Relaxed point defects in In3Te2Se (C2/m)

Each is one defect in a periodic cell, named by the atoms that it adds and removes. Nearby atoms may have rearranged, and its site needn't be the most stable one. Unless it was free, the lattice is the bulk crystal's, which may come from another functional.

One interstitial Se atom (In24Se9Te16, charge -1, atomic moments summing to 0.6 μB), relaxed in r2SCAN+rVV10:
49
Lattice="-9.0193 6.329 -0.0699 -2.3294 4.2193 10.5384 9.0193 10.5483 0.0699" pbc="T T T"
In 6.063 12.34 0.527
In -2.656 6.293 0.729
In 6.367 8.428 0.726
In -2.655 10.55 0.799
Te -1.17 4.105 1.637
Te -1.06 8.409 1.783
Te 7.932 10.564 1.788
Te -1.008 12.623 1.825
Se -6.755 8.477 1.928
Se 2.276 14.827 1.94
Se 2.306 6.359 2.025
In -5.081 6.378 2.078
In -5.087 10.57 2.146
Se 2.282 10.512 2.211
In 3.901 12.699 2.222
In 4.045 8.408 2.293
In -2.165 4.225 4.263
In -2.204 8.474 4.425
In -2.193 12.622 4.429
In -2.19 16.907 4.361
Te -4.064 6.323 4.753
Te -4.125 10.551 4.83
Te 4.949 12.69 4.862
Te -4.007 14.784 4.919
Te 1.534 14.753 5.634
Te -7.296 8.453 5.738
Te 1.707 6.368 5.838
Te 1.743 10.593 5.914
In -0.168 4.241 6.201
In -0.155 16.902 6.246
In -0.144 8.494 6.3
In -0.19 12.652 6.341
In 3.867 14.779 7.464
In -6.26 8.457 8.39
In 2.827 10.638 8.542
In -6.353 12.681 8.453
Se -4.367 6.649 8.607
Se -4.702 10.607 8.636
Se 4.792 12.351 8.699
Se -4.691 14.737 8.711
Te -10.309 10.556 8.794
Te -1.438 12.583 8.938
Te -1.319 16.906 8.886
Te -1.211 8.554 8.952
Se 2.317 14.474 9.659
In -8.738 12.69 9.847
In 0.367 18.991 9.874
In 0.432 10.663 9.954
In -0.147 14.761 10.127

In in place of one Te atom (In25Se8Te15, charge +1), relaxed in r2SCAN+rVV10:
48
Lattice="-9.0193 6.329 -0.0699 -2.3294 4.2193 10.5384 9.0193 10.5483 0.0699" pbc="T T T"
In -2.683 2.138 0.658
In -2.717 6.391 0.698
In 6.424 8.419 0.67
In -2.594 10.461 0.652
Te -0.98 12.627 1.557
Te -1.104 4.275 1.712
Te -0.954 8.403 1.701
Te 7.995 10.581 1.683
Se 2.344 10.56 1.939
Se 2.273 14.784 1.944
Se 2.43 6.325 2.052
In -5.124 6.367 2.104
Se -6.801 8.489 2.051
In 4.059 8.506 2.105
In -4.977 10.456 2.078
In 3.961 12.704 2.16
In -2.016 12.644 4.233
In -2.048 17.028 4.271
In -2.215 4.306 4.359
In -2.043 8.261 4.371
Te -3.859 14.805 4.708
Te -4.151 6.364 4.769
Te -3.851 10.503 4.751
Te 4.988 12.675 4.828
In -6.168 12.648 5.021
Te 1.763 14.735 5.75
Te -7.356 8.768 5.769
Te 1.594 10.137 5.827
In -0.065 12.528 6.198
In -0.036 16.964 6.176
In -0.222 4.649 6.352
In -0.153 7.829 6.456
In -6.354 8.481 8.411
In 2.694 10.424 8.442
In -6.66 12.62 8.425
In 2.728 14.748 8.426
Se -4.781 14.579 8.546
Se -4.696 6.362 8.568
Se -4.806 10.652 8.589
Se 4.32 12.565 8.583
Te -1.262 12.627 8.817
Te -1.286 16.838 8.761
Te -1.477 4.158 8.874
Te -1.492 8.455 8.931
In 0.338 14.765 9.838
In 0.285 10.49 9.861
In 0.249 18.988 9.852
In -9.024 12.634 9.955

In in place of one Te atom (In25Se8Te15, charge +3), relaxed in r2SCAN+rVV10:
48
Lattice="-9.0193 6.329 -0.0699 -2.3294 4.2193 10.5384 9.0193 10.5483 0.0699" pbc="T T T"
In -2.608 2.119 0.743
In -2.648 6.317 0.685
In 6.291 8.469 0.746
In -2.821 10.51 0.724
Te -1.071 8.482 1.638
Te -1.099 12.651 1.596
Te -1.006 4.244 1.717
Te 7.977 10.515 1.819
Se 2.191 6.381 1.935
Se -6.775 8.443 1.878
Se 2.267 10.632 1.904
Se 2.303 14.765 1.966
In -5.064 6.392 2.131
In -5.196 10.587 2.14
In 3.868 8.428 2.189
In 3.985 12.694 2.179
In -2.173 4.252 4.333
In -2.175 8.483 4.292
In -2.208 12.666 4.333
In -2.348 16.89 4.301
Te -4.072 10.575 4.748
Te -4.038 6.364 4.759
Te -4.119 14.759 4.757
Te 4.946 12.704 4.87
Te -7.184 8.495 5.699
Te 1.727 10.531 5.734
Te 1.865 14.71 5.686
In 0.062 16.872 5.721
Te 1.731 6.316 5.767
In -0.098 12.666 6.138
In -0.146 4.209 6.219
In -0.152 8.421 6.175
In -6.093 8.366 8.296
In 2.936 14.821 8.286
In 2.624 10.61 8.414
In -6.337 12.549 8.36
Se -4.466 6.297 8.641
Se -4.574 10.541 8.592
Se -4.742 14.813 8.612
Se 4.403 12.6 8.665
Te -1.352 8.43 8.811
Te -10.274 10.414 8.814
Te -1.226 12.802 8.81
In -2.204 16.132 9.191
In -8.746 12.687 9.794
In 0.252 10.51 9.864
In -8.286 8.801 9.973
In 0.786 14.428 10.011

In in place of one Te atom (In25Se8Te15, charge -1), relaxed in r2SCAN+rVV10:
48
Lattice="-9.0193 6.329 -0.0699 -2.3294 4.2193 10.5384 9.0193 10.5483 0.0699" pbc="T T T"
In -2.62 2.087 0.62
In -2.643 6.296 0.653
In 6.381 8.476 0.723
In -2.659 10.534 0.71
Te 8.073 10.548 1.618
Te -1.014 4.222 1.685
Te -1.028 8.43 1.678
Te -1.03 12.666 1.684
Se -6.709 8.426 1.848
Se 2.382 14.701 1.862
In -5.059 6.291 2.026
Se 2.35 6.395 1.951
In -5.078 10.56 2.066
Se 2.378 10.587 2.078
In 4.022 8.512 2.179
In 4.074 12.652 2.243
In -2.166 4.222 4.333
In -2.196 8.446 4.316
In -1.927 16.895 4.32
In -2.157 12.705 4.358
Te -4.061 6.329 4.706
Te -4.045 10.581 4.732
Te -3.989 14.835 4.769
Te 5.046 12.639 4.873
Te -7.225 8.409 5.584
Te 1.712 6.315 5.771
Te 1.721 10.544 5.791
Te 1.724 14.87 5.84
In -0.097 4.128 6.174
In -0.157 8.432 6.204
In -0.08 12.745 6.207
In -0.196 17.01 6.551
In -6.219 8.349 8.256
In -6.374 12.532 8.379
Se -4.566 6.261 8.541
In 2.682 10.516 8.454
Se -4.636 10.522 8.565
Se 4.39 12.551 8.634
Se -4.736 14.681 8.606
In 2.621 14.776 8.585
Te -10.235 10.188 8.745
In -2.356 16.696 8.727
Te -1.283 8.442 8.857
Te -1.195 12.926 8.866
In 0.434 18.45 9.75
In -8.79 12.508 9.753
In 0.297 10.663 9.863
In 0.172 15.341 9.992

In in place of one Te atom (In25Se8Te15, charge -3), loosely relaxed in r2SCAN+rVV10:
48
Lattice="-9.0193 6.329 -0.0699 -2.3294 4.2193 10.5384 9.0193 10.5483 0.0699" pbc="T T T"
In -2.665 2.119 0.595
In -2.653 6.321 0.633
In 6.41 8.529 0.654
In -2.555 10.57 0.676
Te 8.08 10.613 1.57
Te -1.023 4.245 1.655
Te -0.982 8.429 1.67
Te -0.986 12.718 1.675
Se 2.452 6.393 1.903
Se -6.632 8.505 1.855
Se 2.384 10.576 1.999
Se 2.364 14.829 2.028
In -5.026 6.335 2.071
In 4.071 8.562 2.148
In -4.963 10.59 2.06
In 4.006 12.692 2.154
In -2.142 4.223 4.327
In -2.129 8.442 4.323
In -2.11 12.711 4.335
In -1.843 16.851 4.335
Te -4.015 6.36 4.75
Te -3.99 10.565 4.738
Te 5.093 12.609 4.784
Te -3.979 14.803 4.751
Te -7.341 8.356 5.723
Te 1.763 6.291 5.751
Te 1.808 10.511 5.769
Te 1.785 14.766 5.861
In -0.104 4.161 6.205
In -0.081 8.423 6.205
In -0.047 12.667 6.195
In -0.201 16.779 6.679
In 2.831 10.508 8.426
In -6.263 12.616 8.368
Se -4.808 6.354 8.535
In -6.593 8.407 8.553
Se -4.718 10.479 8.563
Se 4.546 12.512 8.604
Se -4.55 14.703 8.584
In 2.573 14.668 8.685
Te -1.312 4.286 8.78
Te -1.214 8.459 8.842
Te -1.27 12.564 8.764
In -2.194 16.855 8.86
In 0.423 10.599 9.808
In -8.665 12.628 9.75
In -0.075 15.158 9.763
In -0.156 18.647 9.835

In in place of one Te atom (In25Se8Te15, charge +2, atomic moments summing to 0.5 μB), relaxed in r2SCAN+rVV10:
48
Lattice="-9.0193 6.329 -0.0699 -2.3294 4.2193 10.5384 9.0193 10.5483 0.0699" pbc="T T T"
In -2.682 2.126 0.64
In -2.657 6.358 0.689
In 6.435 8.407 0.697
In -2.551 10.512 0.687
Te -0.937 12.65 1.616
Te -1.059 4.243 1.704
Te -0.949 8.411 1.721
Te 8.001 10.581 1.679
Se -6.716 8.482 1.891
Se 2.283 14.788 1.931
In -5.092 6.344 2.031
Se 2.351 10.562 1.965
In 4.062 8.508 2.122
In -4.96 10.498 2.063
Se 2.418 6.334 2.17
In 3.966 12.7 2.152
In -2.307 4.319 4.258
In -2.16 8.273 4.294
In -2.028 12.647 4.273
In -2.035 17.038 4.27
Te -4.206 6.371 4.745
Te -3.876 14.804 4.731
Te -3.915 10.533 4.761
Te 4.982 12.672 4.833
In -6.174 12.741 5.137
Te -7.371 8.723 5.718
Te 1.759 14.705 5.766
Te 1.596 10.168 5.861
In -0.044 16.914 6.197
In -0.332 4.475 6.277
In -0.09 12.538 6.252
In -0.279 7.989 6.393
In -6.362 8.477 8.382
In 2.726 14.736 8.443
In 2.699 10.424 8.482
In -6.487 12.627 8.46
Se -4.706 6.36 8.551
Se -4.731 10.602 8.579
Se 4.318 12.553 8.609
Se -4.699 14.628 8.579
Te -1.294 16.82 8.775
Te -1.495 4.131 8.861
Te -1.513 8.477 8.942
Te -1.267 12.618 8.879
In -9.005 12.628 9.785
In 0.248 18.967 9.841
In 0.284 10.489 9.925
In 0.343 14.763 9.866

In in place of one Te atom (In25Se8Te15, charge -2, atomic moments summing to 0.6 μB), loosely relaxed in r2SCAN+rVV10:
48
Lattice="-9.0193 6.329 -0.0699 -2.3294 4.2193 10.5384 9.0193 10.5483 0.0699" pbc="T T T"
In -2.638 2.126 0.629
In -2.652 6.311 0.661
In 6.41 8.504 0.687
In -2.601 10.561 0.676
Te 8.079 10.594 1.604
Te -1.008 4.248 1.692
Te -1 8.439 1.657
Te -1 12.698 1.675
Se 2.403 6.398 1.898
Se -6.666 8.497 1.866
Se 2.381 10.617 1.931
In -5.037 6.348 2.081
In 4.026 8.556 2.108
In -5.006 10.592 2.065
Se 2.369 14.806 2.058
In 4.041 12.694 2.206
In -2.151 4.229 4.349
In -2.138 8.442 4.311
In -2.146 12.718 4.339
In -1.897 16.816 4.32
Te -4.005 10.558 4.737
Te -4.035 14.807 4.712
Te -4.026 6.359 4.756
Te 5.108 12.591 4.827
Te -7.365 8.319 5.741
Te 1.754 6.27 5.768
Te 1.775 10.52 5.756
Te 1.836 14.739 5.781
In -0.118 4.138 6.228
In -0.089 8.41 6.186
In -0.061 12.694 6.188
In -0.193 16.68 6.586
In 2.782 10.522 8.419
In -6.296 12.602 8.383
In -6.533 8.366 8.511
Se -4.699 6.37 8.561
Se -4.737 10.469 8.582
Se 4.492 12.556 8.613
Se -4.596 14.718 8.58
In 2.683 14.723 8.557
Te -1.243 8.471 8.823
Te -10.311 10.478 8.766
Te -1.201 12.759 8.82
In -2.221 16.891 8.787
In 0.158 15.297 9.746
In 0.377 10.632 9.808
In -8.712 12.612 9.762
In -0.007 18.569 9.928

In in place of one Se atom (In25Se7Te16, charge +1), relaxed in r2SCAN+rVV10:
48
Lattice="-9.0193 6.329 -0.0699 -2.3294 4.2193 10.5384 9.0193 10.5483 0.0699" pbc="T T T"
In -2.577 2.096 0.644
In -2.566 6.318 0.595
In -2.59 10.506 0.697
In 6.366 8.425 0.835
Te -0.946 4.25 1.647
Se -6.716 8.364 1.686
Te -0.928 8.349 1.824
Te 8.029 10.55 1.773
In -5.217 10.578 1.765
Te -1.042 12.663 1.8
Se 2.361 14.866 1.876
In -4.978 6.376 1.98
Se 2.348 10.829 2.019
In 4.068 12.839 2.148
In 4.004 8.761 2.319
In 1.808 6.93 2.603
In -2.183 4.267 4.253
In -2.328 8.546 4.352
In -2.232 12.669 4.435
In -2.125 16.986 4.358
Te -4.259 10.654 4.488
Te -4.087 6.342 4.686
Te 4.975 12.726 4.838
Te -3.978 14.878 4.889
Te -7.224 8.369 5.645
Te 1.588 6.35 5.658
Te 1.713 10.519 5.833
Te 1.656 14.648 5.841
In -0.145 4.082 6.093
In -0.255 8.514 6.207
In -0.106 16.835 6.235
In -0.226 12.551 6.421
In -6.27 8.393 8.333
In -6.262 12.625 8.35
In 2.74 10.413 8.492
Se -4.607 10.52 8.486
In 2.718 14.727 8.489
Se -4.616 6.276 8.554
Te -10.366 10.414 8.635
Se -4.54 14.653 8.582
Te -1.338 8.393 8.825
Se 4.318 12.569 8.75
Te -1.308 16.786 8.849
Te -1.109 12.438 9.184
In -8.783 12.539 9.591
In 0.327 18.93 9.787
In 0.36 14.768 9.949
In 0.47 10.192 10.152

In in place of one Se atom (In25Se7Te16, charge -1), relaxed in r2SCAN+rVV10:
48
Lattice="-9.0193 6.329 -0.0699 -2.3294 4.2193 10.5384 9.0193 10.5483 0.0699" pbc="T T T"
In -2.535 2.075 0.689
In -2.532 6.35 0.684
In -2.899 10.456 0.79
In 6.053 8.483 0.891
Te -1.247 12.668 1.603
Te -0.9 4.236 1.674
Te -0.916 8.468 1.651
Te -1.008 16.79 1.668
Se -6.748 8.23 1.844
Se 2.402 14.798 1.915
In -4.946 6.307 2.046
Se 2.271 10.832 1.958
In 2.163 6.379 2.095
In 4.078 12.743 2.136
In -5.281 10.449 2.325
In 3.712 8.618 2.499
In -2.086 4.214 4.31
In -2.049 8.402 4.273
In -2.181 12.666 4.274
In -2.066 16.927 4.321
Te -3.957 6.32 4.722
Te 5.044 12.681 4.824
Te -3.897 10.461 4.858
Te -3.899 14.855 4.935
Te 1.849 6.281 5.746
Te -7.154 8.425 5.713
Te 1.79 10.535 5.805
Te 1.796 14.769 5.779
In -0.025 8.391 6.125
In -0.102 12.654 6.095
In -0.04 4.181 6.175
In -0.052 16.898 6.205
In -6.234 8.422 8.407
In -6.286 12.641 8.414
In 2.664 14.733 8.496
Se -4.64 6.264 8.595
Se -4.598 10.538 8.599
In 2.466 10.529 8.608
Te -1.406 12.784 8.645
Te -1.345 8.329 8.66
Te -10.29 10.506 8.7
Se -4.775 14.798 8.69
Se 4.215 12.599 8.794
Te -1.295 16.913 8.803
In -8.721 12.654 9.769
In 0.352 18.984 9.821
In -0.076 10.591 9.878
In 0.251 14.773 9.873

In in place of one Se atom (In25Se7Te16, charge -3), relaxed in r2SCAN+rVV10:
48
Lattice="-9.0193 6.329 -0.0699 -2.3294 4.2193 10.5384 9.0193 10.5483 0.0699" pbc="T T T"
In -2.617 2.094 0.633
In -2.53 6.307 0.706
In 6.008 8.433 0.834
In -3.016 10.53 0.775
Te -1.183 12.672 1.549
Te -1.013 8.531 1.554
Te -0.918 4.145 1.662
Te 7.933 10.484 1.666
Se -6.675 8.314 1.885
Se 2.283 10.701 1.894
Se 2.387 14.819 1.914
In -4.949 6.345 2.063
In 4.001 12.678 2.073
In 3.565 8.229 2.335
In -5.444 10.871 2.273
In 1.321 6.422 2.587
In -1.953 8.413 4.24
In -2.118 12.662 4.21
In -2.047 4.202 4.306
In -2.104 16.887 4.251
Te -3.889 6.331 4.722
Te -3.83 10.462 4.774
Te 5.051 12.683 4.763
Te -3.9 14.798 4.806
Te -7.156 8.427 5.706
Te 1.792 14.773 5.742
Te 1.824 10.539 5.783
Te 1.966 6.245 5.915
In 0.061 8.355 6.138
In -0.092 12.627 6.084
In -0.078 16.896 6.147
In -0.007 4.216 6.195
In -6.219 8.426 8.398
Se -4.638 6.267 8.541
In -6.155 12.647 8.536
In 2.696 14.715 8.457
Se -4.521 10.482 8.629
In 2.426 10.564 8.639
Te -1.148 8.387 8.726
Te -10.231 10.548 8.725
Se 4.274 12.626 8.713
Te -1.314 12.704 8.661
Se -4.742 14.86 8.659
Te -1.263 16.914 8.772
In -8.609 12.669 9.838
In 0.279 14.744 9.831
In 0.369 18.983 9.826
In 0.062 10.643 10.315

In in place of one Se atom (In25Se7Te16, charge +2, atomic moments summing to 0.6 μB), relaxed in r2SCAN+rVV10:
48
Lattice="-9.0193 6.329 -0.0699 -2.3294 4.2193 10.5384 9.0193 10.5483 0.0699" pbc="T T T"
In -2.666 6.341 0.635
In -2.418 10.542 0.581
In 6.634 8.388 0.665
In 6.319 12.583 0.694
Te -1.106 4.217 1.762
Te -1.005 8.369 1.833
Se -6.656 8.499 1.778
In -4.946 10.537 1.787
Te 8.03 10.598 1.771
Te -0.922 12.64 1.781
Se 2.299 14.843 1.912
Se 2.347 10.635 1.978
In -5.05 6.37 2.069
In 4.283 8.848 2.106
In 3.966 12.788 2.193
In 1.196 6.197 2.428
In -2.285 4.264 4.414
In -2.343 8.515 4.425
In -2.192 12.671 4.415
In -2.172 16.932 4.365
Te -4.214 10.667 4.541
Te -4.071 14.802 4.744
Te -4.17 6.366 4.768
Te 4.91 12.663 4.848
Te 1.59 6.357 5.688
Te -7.299 8.426 5.677
Te 1.692 10.515 5.788
Te 1.688 14.7 5.808
In -0.186 4.152 6.2
In -0.123 16.845 6.227
In -0.254 8.502 6.275
In -0.177 12.596 6.378
In -6.292 8.424 8.349
In -6.266 12.622 8.341
In 2.802 10.474 8.401
In 2.76 14.771 8.446
Se -4.609 10.525 8.548
Se -4.532 14.68 8.493
Se -4.6 6.338 8.569
Se 4.411 12.625 8.603
Te -10.356 10.5 8.753
Te -1.306 16.821 8.843
Te -1.244 8.492 8.952
Te -1.078 12.476 9.119
In -8.728 12.605 9.681
In 0.319 18.964 9.82
In 0.37 14.787 9.874
In 0.61 10.344 10.191

In in place of one Se atom (In25Se7Te16, charge -2, atomic moments summing to 0.5 μB), relaxed in r2SCAN+rVV10:
48
Lattice="-9.0193 6.329 -0.0699 -2.3294 4.2193 10.5384 9.0193 10.5483 0.0699" pbc="T T T"
In -2.585 2.095 0.623
In -2.528 6.304 0.704
In 6.067 8.464 0.801
In -2.924 10.496 0.76
Te -1.196 12.677 1.601
Te -0.905 4.161 1.675
Te -0.984 8.475 1.671
Te 7.963 10.49 1.678
Se -6.7 8.273 1.861
Se 2.275 10.766 1.888
Se 2.384 14.806 1.899
In -4.95 6.316 2.06
In -5.453 10.734 2.105
In 4.04 12.708 2.08
In 3.549 8.34 2.15
In 1.392 6.399 2.676
In -2.146 16.865 4.246
In -2.068 4.211 4.307
In -2.079 8.448 4.322
In -2.196 12.684 4.258
Te -3.949 6.309 4.736
Te -3.982 10.512 4.693
Te -4.037 14.807 4.681
Te 5.041 12.684 4.769
Te -7.201 8.417 5.692
Te 1.756 10.559 5.773
Te 1.735 14.736 5.753
Te 1.876 6.311 5.919
In -0.113 16.875 6.138
In -0.032 4.212 6.188
In -0.052 8.417 6.237
In -0.179 12.63 6.187
In -6.235 8.426 8.38
In 2.719 14.742 8.439
Se -4.616 6.296 8.532
In 2.635 10.543 8.524
In -6.155 12.644 8.528
Se -4.532 10.489 8.615
Se -4.629 14.794 8.64
Te -10.259 10.54 8.714
Se 4.34 12.662 8.686
Te -1.293 16.9 8.765
Te -1.123 8.459 8.877
Te -1.202 12.603 8.855
In -8.624 12.625 9.807
In 0.312 14.796 9.83
In 0.351 18.973 9.808
In 0.434 10.595 10.315

Te in place of one In atom (In23Se8Te17, charge +1), relaxed in r2SCAN+rVV10:
48
Lattice="-9.0193 6.329 -0.0699 -2.3294 4.2193 10.5384 9.0193 10.5483 0.0699" pbc="T T T"
In -2.563 2.094 0.706
In -2.618 6.328 0.681
In -2.667 10.514 0.67
In 6.406 8.45 0.796
Te -1.006 12.625 1.638
Te -0.968 4.237 1.674
Te -1.03 8.451 1.719
Se -6.696 8.439 1.839
Te -0.897 16.865 1.759
Se 2.393 14.741 1.928
Se 2.339 6.384 1.961
Se 2.348 10.576 1.961
In -5.021 6.341 2.059
In -5.069 10.566 2.055
In 4.002 8.475 2.18
In 4.047 12.637 2.163
In -2.13 4.254 4.294
In -2.19 12.583 4.275
In -2.148 16.862 4.295
In -2.216 8.456 4.35
Te -4.048 6.301 4.753
Te -4.166 10.534 4.753
Te -3.965 14.779 4.81
Te 5.066 12.653 4.88
Te -7.067 8.581 5.562
Te 1.755 14.649 5.693
Te 1.743 6.387 5.759
Te 1.76 10.566 5.789
In -0.087 4.249 6.163
In -0.156 8.475 6.215
In -0.212 12.583 6.221
Te 0.046 16.911 6.378
In -6.35 8.395 8.373
In -6.316 12.635 8.371
In 2.704 10.538 8.48
In 2.616 14.798 8.481
Se -4.673 6.29 8.601
Se -4.696 10.498 8.591
Se -4.67 14.741 8.59
Te -10.313 10.528 8.72
Se 4.293 12.707 8.701
Te -1.32 8.445 8.847
Te -1.353 12.639 8.854
Te -1.669 16.884 9.041
In -8.715 12.659 9.752
In 0.162 14.835 9.842
In 0.22 18.91 9.816
In 0.299 10.562 9.866

Te in place of one In atom (In23Se8Te17, charge +3), relaxed in r2SCAN+rVV10:
48
Lattice="-9.0193 6.329 -0.0699 -2.3294 4.2193 10.5384 9.0193 10.5483 0.0699" pbc="T T T"
In -2.549 2.109 0.663
In -2.571 6.327 0.677
In 6.476 8.438 0.738
In -2.608 10.549 0.705
Te -0.78 12.654 1.484
Te -0.906 4.219 1.603
Te -0.863 16.876 1.691
Se -6.625 8.439 1.836
Te -1.012 8.464 1.756
Se 2.333 6.375 1.962
Se 2.417 10.516 2.018
Se 2.426 14.763 1.99
In -4.956 6.335 2.085
In 4.058 8.403 2.135
In -5.041 10.582 2.062
In 4.073 12.643 2.148
In -2.234 16.855 4.127
In -2.029 4.227 4.226
In -2.298 12.464 4.257
In -2.244 8.411 4.367
Te -3.989 6.213 4.768
Te -3.944 14.735 4.815
Te -4.315 10.399 4.853
Te 5.116 12.667 4.852
Te -7.018 8.517 5.585
Te 1.793 6.453 5.743
Te 1.712 10.651 5.747
Te 1.4 14.847 5.758
In -0.013 4.295 6.125
In -0.158 8.477 6.214
In -0.247 12.546 6.356
Te -0.175 17.069 6.353
In -6.297 8.402 8.406
In -6.31 12.651 8.375
Se -4.685 6.254 8.546
In 2.635 10.581 8.483
In 2.579 14.805 8.537
Se -4.674 10.52 8.583
Se 4.257 12.726 8.63
Se -4.723 14.809 8.611
Te -10.276 10.499 8.668
Te -1.349 8.403 8.824
Te -1.499 12.641 8.87
Te -1.634 16.891 9.261
In -8.718 12.643 9.742
In 0.217 10.532 9.854
In 0.149 14.753 9.919
In 0.299 18.982 9.895

Te in place of one In atom (In23Se8Te17, charge -1), relaxed in r2SCAN+rVV10:
48
Lattice="-9.0193 6.329 -0.0699 -2.3294 4.2193 10.5384 9.0193 10.5483 0.0699" pbc="T T T"
In -2.6 2.041 0.726
In -2.652 6.28 0.693
In -2.663 10.506 0.66
In 6.39 8.431 0.811
Te -1.011 4.195 1.705
Te -1.042 8.414 1.684
Te -1.017 12.596 1.656
Te -0.945 16.832 1.799
Se 2.337 6.362 1.931
Se -6.676 8.44 1.853
Se 2.331 10.536 1.92
Se 2.353 14.754 1.927
In -5.033 6.313 2.109
In -5.047 10.571 2.073
In 3.999 8.462 2.211
In 3.989 12.632 2.153
In -2.188 8.452 4.341
In -2.106 12.62 4.345
In -2.149 4.155 4.361
In -2.181 16.932 4.401
Te -4.08 10.571 4.746
Te -3.999 6.296 4.776
Te 4.928 12.641 4.832
Te -3.977 14.769 4.809
Te -6.929 8.512 5.518
Te 1.982 14.713 5.621
Te 1.695 6.329 5.754
Te 1.757 10.512 5.78
In 0.025 12.797 6.114
In -0.04 4.004 6.157
In -0.14 8.447 6.213
Te -0.467 17.522 6.589
In -6.375 8.326 8.296
In -6.326 12.613 8.337
In 2.615 14.831 8.312
In 2.726 10.532 8.448
Se -4.645 6.289 8.641
Se -4.731 10.468 8.615
Se -4.664 14.712 8.581
Te -10.266 10.545 8.708
Te -1.261 12.657 8.738
Se 4.281 12.703 8.728
Te -1.308 8.447 8.853
Te -1.744 16.865 9.196
In 0.322 10.58 9.831
In -8.697 12.661 9.761
In 0.219 14.858 9.783
In 0.21 18.887 9.81

Te in place of one In atom (In23Se8Te17, charge -3), loosely relaxed in r2SCAN+rVV10:
48
Lattice="-9.0193 6.329 -0.0699 -2.3294 4.2193 10.5384 9.0193 10.5483 0.0699" pbc="T T T"
In -2.816 6.708 0.206
In -2.673 10.452 0.463
In -2.682 2.144 0.661
In 6.384 8.397 0.794
Te -1.22 4.321 1.614
Te -1.067 8.452 1.721
Te 7.921 10.58 1.827
Te -1.045 12.677 1.822
Se 2.304 6.332 1.877
Se -6.655 8.478 1.932
Se 2.407 14.855 1.919
In -4.909 6.402 2.03
Se 2.276 10.537 1.973
In -4.965 10.608 2.045
In 3.948 8.417 2.147
In 3.929 12.653 2.114
In -2.202 4.153 4.255
In -2.222 8.526 4.363
In -2.26 12.632 4.386
In -2.275 16.871 4.403
Te -4.028 6.322 4.736
Te -4.187 10.575 4.779
Te 4.848 12.648 4.81
Te -4.15 14.742 4.789
Te 1.432 6.264 5.423
Te -7.313 8.376 5.695
Te 1.699 10.486 5.822
Te 1.631 14.711 5.806
In -0.198 4.171 6.159
In -0.182 8.347 6.233
In -0.213 12.563 6.263
In -0.188 16.87 6.267
In -6.111 8.488 8.285
Se -4.209 10.143 8.449
In 2.839 10.376 8.46
In 2.657 14.69 8.477
Se -4.707 6.187 8.58
Se -4.018 15.331 8.645
Te -10.369 10.395 8.746
Se 4.316 12.666 8.704
Te -1.347 8.35 8.871
Te -1.295 12.561 8.915
Te -6.414 12.999 8.947
Te -1.11 16.972 8.972
In -8.441 8.528 9.775
In 0.401 10.409 9.808
In -8.9 12.551 9.832
In 0.299 14.701 9.894

Te in place of one In atom (In23Se8Te17, charge +2, atomic moments summing to 0.6 μB), relaxed in r2SCAN+rVV10:
48
Lattice="-9.0193 6.329 -0.0699 -2.3294 4.2193 10.5384 9.0193 10.5483 0.0699" pbc="T T T"
In -2.54 2.091 0.681
In -2.59 6.324 0.67
In -2.654 10.52 0.683
In 6.419 8.439 0.773
Te -0.918 4.224 1.608
Te -0.918 12.631 1.576
Te -1.029 8.458 1.744
Te -0.872 16.849 1.714
Se -6.67 8.41 1.82
Se 2.324 6.37 1.971
In -5.078 10.555 2.041
Se 2.385 10.551 2.024
Se 2.421 14.744 1.958
In -4.979 6.327 2.069
In 4.016 8.432 2.182
In 4.078 12.638 2.159
In -2.032 4.239 4.24
In -2.26 12.523 4.24
In -2.202 16.859 4.189
In -2.234 8.43 4.364
Te -3.997 6.231 4.756
Te -4.266 10.457 4.788
Te -3.959 14.763 4.825
Te 5.117 12.678 4.866
Te -6.969 8.552 5.555
Te 1.797 6.461 5.743
Te 1.72 10.667 5.782
Te 1.485 14.804 5.77
In 0.016 4.278 6.107
In -0.15 8.502 6.208
In -0.317 12.564 6.31
Te -0.103 17.041 6.352
In -6.3 8.396 8.379
In -6.298 12.647 8.367
In 2.657 10.568 8.485
In 2.58 14.804 8.54
Se -4.675 6.253 8.57
Te -10.262 10.495 8.649
Se -4.668 10.512 8.579
Se -4.698 14.789 8.599
Se 4.262 12.723 8.67
Te -1.328 8.414 8.827
Te -1.448 12.635 8.911
Te -1.638 16.872 9.183
In -8.707 12.636 9.73
In 0.251 10.54 9.872
In 0.147 14.776 9.921
In 0.282 18.936 9.853

Te in place of one In atom (In23Se8Te17, charge -2, atomic moments summing to 0.6 μB), relaxed in r2SCAN+rVV10:
48
Lattice="-9.0193 6.329 -0.0699 -2.3294 4.2193 10.5384 9.0193 10.5483 0.0699" pbc="T T T"
In -2.579 2.018 0.676
In -2.647 6.293 0.677
In -2.678 10.519 0.682
In 6.389 8.476 0.801
Te -1.001 4.199 1.642
Te -0.858 16.844 1.604
Te -1.042 8.426 1.691
Te -1.084 12.615 1.731
Se 2.337 6.359 1.924
Se -6.681 8.431 1.851
Se 2.342 10.552 1.932
Se 2.393 14.742 1.928
In -5.025 6.303 2.1
In -5.066 10.562 2.082
In 4.002 8.475 2.228
In 4.043 12.621 2.166
In -2.09 4.1 4.325
In -2.193 8.414 4.346
In -2.226 12.644 4.394
In -1.972 16.757 4.417
Te -3.975 6.236 4.751
Te -4.115 10.51 4.755
Te 5.065 12.545 4.795
Te -4.124 14.744 4.841
Te -6.895 8.477 5.514
Te 1.929 14.688 5.591
Te 1.713 6.301 5.753
Te 1.708 10.541 5.774
In -9.072 10.287 6.141
In -0.058 12.816 6.122
In -0.122 8.424 6.194
Te -0.341 17.625 6.748
In -6.366 8.365 8.296
In -6.335 12.632 8.335
In 2.575 14.861 8.272
In 2.704 10.554 8.43
Se -4.665 6.3 8.585
Se -4.703 10.525 8.604
Se -4.684 14.738 8.601
Se 4.241 12.718 8.709
Te -1.308 8.462 8.828
Te -10.328 10.579 8.751
Te -1.271 12.684 8.783
Te -1.764 16.894 9.29
In 0.313 10.59 9.83
In -8.716 12.665 9.757
In 0.214 14.904 9.802
In 0.201 18.924 9.788
